Relaxed structures: P63/mmc WB2(10-12) on P-6m2 WC(10-10)

1 cell of WB2(10-12) on 5 of WC(10-10), with [1-210] along [1-210]; the film is strained by −3.4% and −4.8% in the plane and +2.9% along its normal. The learned potential PET-MAD placed the film on the substrate, for up to three pairs of terminations. DFT then relaxed up to 6 Å on each side of the interface, with the rest of the substrate held and the rest of the film rigid, and the same atoms of each slab alone.

The interface (40 B, 25 C and 45 W atoms), relaxed in r2SCAN+rVV10:
110
Lattice="0 2.9049 0 -14.1644 0 0 0 0 38.4" pbc="T T F"
W -11.334 2.905 7.184
W -8.501 2.905 7.184
W -5.668 2.905 7.184
W -2.835 2.905 7.184
W -0.002 2.905 7.184
C -12.751 1.452 7.91
C -9.918 1.452 7.91
C -7.086 1.452 7.91
C -4.253 1.452 7.91
C -1.42 1.452 7.91
W -11.333 1.453 9.615
W -8.5 1.453 9.615
W -5.667 1.453 9.615
W -2.834 1.453 9.615
W -0.002 1.453 9.615
C -12.753 0 10.471
C -9.92 0 10.471
C -7.087 0 10.471
C -4.254 0 10.471
C -1.421 0 10.471
W -11.332 0 12.145
W -8.499 0 12.145
W -5.666 0 12.145
W -2.833 0 12.145
W 0 0 12.145
C -12.748 1.453 12.983
C -9.915 1.453 12.983
C -7.082 1.453 12.983
C -4.249 1.453 12.983
C -1.416 1.453 12.983
W -5.664 1.453 14.588
W -14.161 1.453 14.699
W -11.338 1.453 14.697
W -8.52 1.453 14.651
W -2.814 1.453 14.688
C -7.127 0 15.395
C -9.926 0 15.544
C -4.205 0 15.457
C -12.745 0 15.553
C -1.408 0 15.562
W -5.695 0 16.942
W -11.325 0 17.247
W -8.528 0 17.183
W -0.006 0 17.228
W -2.836 0 17.306
C -7.075 1.453 17.747
C -4.363 1.453 17.871
C -12.749 1.453 18.067
C -1.331 1.453 18.147
C -9.883 1.453 18.193
B -6.834 1.452 19.308
W -4.955 0 19.443
B -10.755 1.452 19.601
B -0.661 1.452 19.602
W -12.538 0 19.82
B -2.986 0 20.125
B -7.055 0 20.189
W -8.775 1.452 20.535
B -10.507 0 20.687
B -3.86 1.453 20.672
B -0.348 0 20.785
W -1.889 1.453 21.472
W -5.905 1.452 21.727
B -7.617 2.905 21.868
B -11.626 2.905 22.099
W -13.305 1.453 22.382
B -3.907 1.453 22.52
B -0.754 0.001 22.702
B -7.907 1.452 22.716
W -9.623 2.905 22.935
B -4.791 0 23.083
B -11.318 1.452 23.222
B -1.066 1.454 23.594
W -2.785 0.001 23.887
W -6.791 2.904 24.133
B -8.501 1.453 24.36
B -12.453 1.449 24.672
B -4.775 2.904 24.93
W -14.154 0.003 24.971
B -8.753 0 25.217
B -1.693 1.453 25.237
B -5.669 1.449 25.524
W -10.454 1.452 25.486
B -12.155 2.904 25.781
B -1.972 0 26.08
W -3.666 1.453 26.33
W -7.635 1.452 26.617
B -9.348 0 26.875
B -13.325 2.904 27.159
W -0.865 1.453 27.448
B -5.619 1.451 27.454
B -9.635 1.452 27.737
B -2.591 0.001 27.759
B -6.495 2.903 27.939
W -11.302 2.904 27.992
B -13.004 1.452 28.231
B -2.886 1.453 28.604
W -4.541 0 28.89
W -8.468 2.905 29.058
B -10.088 1.453 29.556
B -0.015 1.452 29.691
W -1.696 0 29.857
B -6.551 2.904 30.146
B -10.44 0 30.31
W -12.131 1.452 30.325
B -7.288 1.45 30.274
B -13.804 2.905 30.542
B -3.13 1.453 30.721
W -5.306 1.451 31.239
B -3.651 2.904 31.196

The strained slab of P63/mmc WB2(10-12) alone (40 B and 20 W atoms), relaxed in r2SCAN+rVV10:
60
Lattice="0 2.9049 0 -14.1644 0 0 0 0 25.6" pbc="T T F"
W -5.253 0.001 6.724
B -6.913 1.454 6.701
B -7.567 0.001 6.892
B -3.744 1.454 7.289
B -10.821 1.454 7.422
W -12.495 0.001 7.669
B -3.249 0.001 7.748
B -0.02 1.454 7.707
W -8.713 1.453 8.123
B -10.43 0.001 8.303
B -0.448 0.001 8.389
W -2.054 1.454 8.943
W -5.81 1.453 9.068
B -7.514 0.001 9.405
B -11.633 0.001 9.755
W -13.363 1.454 10.037
B -7.845 1.453 10.214
B -3.961 1.453 10.183
B -0.874 0.002 10.265
W -9.6 0.001 10.56
B -4.841 0.001 10.584
B -11.326 1.453 10.843
B -1.14 1.455 11.153
W -2.843 0.001 11.45
W -6.808 0 11.688
B -8.491 1.453 11.931
B -12.485 1.45 12.242
B -4.807 0 12.501
W -0.022 0.004 12.541
B -8.785 0.001 12.788
B -1.725 1.454 12.807
B -5.701 1.45 13.094
W -10.486 1.453 13.057
B -12.188 0 13.351
B -2.005 0.001 13.65
W -3.699 1.454 13.901
W -7.668 1.453 14.188
B -9.38 0.001 14.445
B -13.358 2.905 14.73
B -5.652 1.452 15.024
W -0.897 1.454 15.019
B -2.624 0.002 15.329
B -9.667 1.453 15.307
B -6.528 2.904 15.51
W -11.334 0.001 15.562
B -13.037 1.453 15.801
B -2.919 1.454 16.174
W -4.573 0.001 16.461
W -8.501 0.001 16.628
B -10.121 1.454 17.127
B -0.047 1.453 17.261
W -1.728 0.001 17.427
B -6.584 2.905 17.716
B -7.32 1.451 17.844
B -10.472 0.001 17.88
W -12.163 1.453 17.895
B -13.836 0.001 18.112
B -3.163 1.454 18.291
B -3.683 0 18.766
W -5.338 1.452 18.809
